Relaxed surfaces of Zr6C5N (C2/m)

Miller indices refer to the conventional cell with roughly a = 5.8 Å, b = 10.0 Å, c = 5.8 Å, beta = 109.5°. A slab's termination, or an adsorbate's site, needn't be the most stable one. Unless it was free, the lattice is the bulk crystal's, which may come from another functional.

A (131) slab (20 C, 4 N and 24 Zr atoms), relaxed in RPBE:
48
Lattice="7.4555 0 0 2.9809 8.9446 0 0 0 22.0788" pbc="T T F"
N 5.22 0.744 7.529
C 0.749 2.234 7.505
C 3.722 3.722 7.507
C 6.715 5.216 7.504
C 9.685 6.71 7.507
C 5.214 8.207 7.509
Zr 7.448 0.006 7.602
Zr 2.988 1.485 7.602
Zr 5.964 2.974 7.602
Zr 8.939 4.471 7.617
Zr 4.48 5.965 7.585
Zr 7.456 7.461 7.602
C 0.001 0 9.844
C 2.982 1.492 9.845
C 5.964 2.983 9.838
N 1.492 4.472 9.825
C 4.473 5.962 9.846
C 7.452 7.453 9.846
Zr 5.218 0.746 9.886
Zr 8.195 2.228 9.879
Zr 3.734 3.726 9.875
Zr 6.701 5.221 9.876
Zr 2.242 6.716 9.877
Zr 5.218 8.198 9.877
Zr 7.449 0 12.204
C 5.218 0.744 12.24
Zr 2.987 1.499 12.199
C 0.745 2.235 12.234
Zr 5.965 2.981 12.193
C 3.727 3.727 12.235
Zr 1.49 4.474 12.202
C 6.712 5.218 12.233
Zr 4.466 5.956 12.202
C 2.235 6.709 12.232
Zr 7.463 7.451 12.203
N 5.216 8.2 12.254
Zr 5.219 0.753 14.477
Zr 8.195 2.242 14.477
N 5.963 2.983 14.549
Zr 3.734 3.721 14.477
Zr 6.707 5.21 14.476
Zr 9.684 6.706 14.494
Zr 5.225 8.2 14.462
C 0.005 0.005 14.572
C 2.978 1.493 14.574
C 1.494 4.464 14.57
C 4.478 5.961 14.572
C 7.448 7.456 14.575

A (131) slab with N added as an adsorbate (20 C, 5 N and 24 Zr atoms), relaxed in RPBE with the first 24 atoms held:
49
Lattice="7.4555 0 0 2.9809 8.9446 0 0 0 22.0788" pbc="T T F"
N 5.22 0.744 6.279
C 0.749 2.234 6.255
C 3.722 3.722 6.257
C 6.715 5.216 6.254
Zr 4.48 5.965 6.335
C 9.685 6.71 6.257
C 5.214 8.207 6.259
Zr 7.448 0.006 6.352
Zr 2.988 1.485 6.352
Zr 5.964 2.974 6.352
Zr 8.939 4.471 6.367
Zr 7.456 7.461 6.352
C 0.001 0 8.594
Zr 5.218 0.746 8.636
C 2.982 1.492 8.595
Zr 8.195 2.228 8.629
C 5.964 2.983 8.588
Zr 3.734 3.726 8.625
N 1.492 4.472 8.575
Zr 6.701 5.221 8.626
C 4.473 5.962 8.596
Zr 2.242 6.716 8.627
C 7.452 7.453 8.596
Zr 5.218 8.198 8.627
Zr 7.451 0.004 10.944
Zr 2.992 1.501 10.942
Zr 5.954 2.98 10.95
Zr 4.462 5.954 10.947
Zr 7.461 7.455 10.942
C 5.214 0.745 10.986
C 8.191 2.219 10.985
C 3.741 3.718 10.976
Zr 8.944 4.473 10.97
C 6.691 5.228 10.988
C 2.244 6.728 10.989
N 5.222 8.202 10.994
Zr 5.208 0.739 13.216
C 1.489 4.465 13.152
Zr 6.644 5.253 13.234
Zr 5.238 8.208 13.188
C 0.003 0.002 13.319
C 2.982 1.469 13.302
Zr 0.741 2.176 13.25
N 5.918 2.986 13.294
Zr 3.776 3.687 13.258
C 4.519 5.966 13.301
Zr 2.259 6.771 13.26
C 7.453 7.461 13.316
N 1.641 4.319 14.429

A (131) slab with N added as an adsorbate (20 C, 5 N and 24 Zr atoms), relaxed in RPBE with the first 24 atoms held:
49
Lattice="7.4555 0 0 2.9809 8.9446 0 0 0 22.0788" pbc="T T F"
N 5.22 0.744 6.279
C 0.749 2.234 6.255
C 3.722 3.722 6.257
C 6.715 5.216 6.254
Zr 4.48 5.965 6.335
C 9.685 6.71 6.257
C 5.214 8.207 6.259
Zr 7.448 0.006 6.352
Zr 2.988 1.485 6.352
Zr 5.964 2.974 6.352
Zr 8.939 4.471 6.367
Zr 7.456 7.461 6.352
C 0.001 0 8.594
Zr 5.218 0.746 8.636
C 2.982 1.492 8.595
Zr 8.195 2.228 8.629
C 5.964 2.983 8.588
Zr 3.734 3.726 8.625
N 1.492 4.472 8.575
Zr 6.701 5.221 8.626
C 4.473 5.962 8.596
Zr 2.242 6.716 8.627
C 7.452 7.453 8.596
Zr 5.218 8.198 8.627
Zr 0.001 -0.001 10.945
Zr 5.975 2.983 10.948
Zr 8.944 4.471 10.95
Zr 4.457 5.941 10.937
Zr 7.462 7.448 10.94
C 5.235 0.737 11
Zr 2.987 1.507 10.989
C 8.187 2.243 10.973
C 3.736 3.739 10.978
C 6.713 5.218 10.973
C 9.685 6.708 10.968
N 5.204 8.183 11.017
Zr 5.298 0.717 13.229
C 2.986 1.494 13.225
Zr 6.72 5.227 13.213
Zr 9.661 6.703 13.221
Zr 5.186 8.113 13.211
C 7.419 0.002 13.304
Zr 8.154 2.287 13.263
N 6.003 2.985 13.297
Zr 3.732 3.782 13.255
C 8.932 4.506 13.284
C 4.48 5.97 13.32
C 7.436 7.458 13.324
N 2.775 1.866 14.451

A (131) slab (25 C, 5 N and 30 Zr atoms), relaxed in r2SCAN:
60
Lattice="7.419 0 0 2.9652 8.8995 0 0 0 24.3904" pbc="T T F"
C 0.745 2.224 7.532
C 3.705 3.702 7.531
C 6.683 5.188 7.53
C 9.636 6.677 7.527
C 5.188 8.167 7.525
Zr 7.413 0.005 7.606
N 5.195 0.741 7.565
Zr 2.973 1.477 7.607
Zr 5.934 2.959 7.61
Zr 8.897 4.45 7.621
Zr 4.457 5.936 7.589
Zr 7.418 7.424 7.606
C 0.001 0 9.827
C 2.968 1.484 9.826
C 5.936 2.967 9.829
N 1.485 4.449 9.808
C 4.45 5.933 9.829
C 7.414 7.416 9.826
Zr 5.192 0.742 9.881
Zr 8.156 2.218 9.875
Zr 3.714 3.709 9.872
Zr 6.67 5.194 9.871
Zr 2.231 6.68 9.871
Zr 5.19 8.156 9.878
Zr 7.416 0 12.196
C 5.194 0.741 12.201
Zr 2.97 1.488 12.197
C 0.741 2.225 12.197
Zr 5.933 2.966 12.193
C 3.709 3.708 12.195
Zr 1.484 4.45 12.197
C 6.676 5.192 12.193
Zr 4.447 5.929 12.194
C 2.223 6.675 12.189
Zr 7.42 7.416 12.194
N 5.191 8.158 12.195
Zr 5.186 0.736 14.52
Zr 0.747 2.222 14.519
Zr 3.703 3.708 14.519
Zr 6.68 5.198 14.516
Zr 2.225 6.675 14.509
Zr 5.192 8.159 14.513
C 0.003 0 14.564
C 2.967 1.484 14.562
N 5.932 2.967 14.582
C 8.9 4.449 14.561
C 4.449 5.932 14.564
C 7.416 7.416 14.563
Zr 2.96 1.48 16.802
Zr 5.939 2.967 16.77
Zr 8.902 4.457 16.781
Zr 4.444 5.939 16.783
N 9.641 6.675 16.826
Zr 7.423 7.412 16.784
Zr 2.964 8.892 16.785
C 5.2 0.74 16.864
C 8.153 2.228 16.861
C 3.712 3.714 16.859
C 6.672 5.193 16.858
C 5.194 8.149 16.865

A (10-1) slab (25 C, 5 N and 30 Zr atoms), relaxed in r2SCAN:
60
Lattice="6.6361 0 0 0 9.9539 0 0 0 24.3851" pbc="T T F"
C 1.665 1.67 7.527
C 4.972 1.665 7.528
C 1.657 4.977 7.524
C 1.665 8.284 7.527
C 4.972 8.289 7.528
Zr 0.005 0 7.588
Zr 3.312 0 7.615
Zr 3.321 3.322 7.604
Zr 6.633 3.323 7.603
N 4.98 4.977 7.557
Zr 3.321 6.632 7.604
Zr 6.633 6.631 7.603
C 0.001 0 9.83
N 3.318 0 9.803
C 0.001 3.317 9.822
C 3.318 3.317 9.824
C 0.001 6.637 9.822
C 3.318 6.636 9.824
Zr 1.654 1.662 9.867
Zr 4.983 1.662 9.868
Zr 1.657 4.977 9.879
Zr 4.979 4.977 9.877
Zr 1.654 8.292 9.867
Zr 4.983 8.292 9.868
Zr 3.321 0 12.198
Zr 6.634 0 12.187
C 1.659 1.663 12.193
C 4.977 1.659 12.193
Zr 3.321 3.314 12.191
Zr 6.633 3.314 12.194
N 1.659 4.977 12.193
C 4.977 4.977 12.193
Zr 3.321 6.64 12.191
Zr 6.633 6.64 12.194
C 1.659 8.291 12.193
C 4.977 8.295 12.193
Zr 1.664 1.662 14.518
Zr 4.972 1.662 14.517
Zr 1.661 4.977 14.506
Zr 4.975 4.977 14.508
Zr 1.664 8.292 14.518
Zr 4.972 8.292 14.517
N 0 0 14.582
C 3.317 0 14.555
C 0 3.317 14.561
C 3.317 3.317 14.563
C 0 6.636 14.561
C 3.317 6.637 14.563
Zr 0.006 0 16.77
Zr 3.313 0 16.797
Zr 3.321 3.323 16.782
Zr 6.633 3.322 16.781
N 4.974 4.977 16.828
Zr 3.321 6.631 16.782
Zr 6.633 6.632 16.781
C 1.653 1.67 16.858
C 4.982 1.665 16.857
C 1.661 4.977 16.861
C 1.653 8.284 16.858
C 4.982 8.289 16.857
